Relaxed structures: F-43m SiC(110) on I-42d CuAlTe2(110)

4 cells of SiC(110) on 1 of CuAlTe2(110), with [1-11] along [1-11]; the film is strained by −2.2% and −2.8% in the plane and +0.9% along its normal. The learned potential PET-MAD placed the film on the substrate, for up to three pairs of terminations. DFT then relaxed up to 6 Å on each side of the interface, with the rest of the substrate held and the rest of the film rigid, and the same atoms of each slab alone.

The strained slab of F-43m SiC(110) alone (48 C and 48 Si atoms), relaxed in r2SCAN+rVV10:
96
Lattice="7.3394 0 0 -2.4061 6.9338 0 0 0 30.24" pbc="T T F"
C 0.118 0.189 6.55
C 0.147 5.389 6.55
C 5.02 1.922 6.55
C 2.584 3.656 6.55
Si 1.846 0.04 6.809
Si -0.591 1.773 6.809
Si 4.313 3.506 6.808
Si 1.875 5.24 6.808
C 2.583 1.076 8.129
Si 4.42 1.077 8.082
C 0.146 2.809 8.129
Si 1.983 2.811 8.083
Si -0.454 4.545 8.083
C 5.049 4.543 8.128
C 2.614 6.275 8.129
Si 4.45 6.278 8.083
C 0.117 0.188 9.681
Si 1.963 0.203 9.704
Si -0.474 1.937 9.704
C 5.019 1.921 9.68
C 2.584 3.655 9.681
Si 4.43 3.671 9.704
C 0.147 5.387 9.681
Si 1.993 5.404 9.704
C 2.574 1.064 11.242
Si 4.42 1.08 11.237
C 0.137 2.798 11.243
Si 1.983 2.813 11.237
Si -0.454 4.547 11.237
C 5.039 4.532 11.243
C 2.604 6.264 11.242
Si 4.45 6.281 11.237
C 0.12 0.195 12.793
Si 1.966 0.21 12.793
Si -0.47 1.944 12.793
C 5.023 1.928 12.793
C 2.587 3.662 12.793
Si 4.433 3.677 12.793
C 0.151 5.395 12.793
Si 1.996 5.411 12.793
C 2.572 1.062 14.344
Si 4.417 1.077 14.345
C 0.135 2.795 14.344
Si 1.981 2.81 14.345
Si -0.455 4.544 14.345
C 5.038 4.529 14.344
C 2.602 6.262 14.344
Si 4.448 6.277 14.345
C 0.12 0.195 15.896
Si 1.966 0.21 15.896
Si -0.47 1.944 15.896
C 5.023 1.928 15.896
C 2.587 3.662 15.896
Si 4.433 3.677 15.896
C 0.151 5.395 15.896
Si 1.996 5.411 15.896
C 2.572 1.062 17.447
Si 4.417 1.077 17.447
C 0.135 2.795 17.447
Si 1.981 2.81 17.447
Si -0.455 4.544 17.447
C 5.038 4.529 17.447
C 2.602 6.262 17.447
Si 4.448 6.277 17.447
C 0.122 0.198 18.991
Si 1.967 0.213 18.998
Si -0.469 1.946 18.998
C 5.025 1.932 18.991
C 2.589 3.665 18.991
Si 4.434 3.68 18.998
C 0.152 5.399 18.991
Si 1.998 5.413 18.998
Si 4.415 1.076 20.525
Si 1.979 2.809 20.525
Si -0.457 4.543 20.525
Si 4.446 6.276 20.525
C 2.569 1.06 20.552
C 0.132 2.793 20.552
C 5.036 4.526 20.552
C 2.599 6.26 20.552
C 0.131 0.215 22.095
Si 1.966 0.215 22.143
Si -0.47 1.949 22.143
C 5.034 1.948 22.095
C 2.597 3.682 22.095
Si 4.433 3.682 22.143
C 0.161 5.415 22.095
Si 1.997 5.416 22.143
Si 4.289 0.9 23.408
Si 1.852 2.633 23.408
Si -0.584 4.367 23.408
Si 4.319 6.1 23.408
C 2.578 1.072 23.665
C 0.141 2.805 23.665
C 5.044 4.539 23.665
C 2.608 6.272 23.665
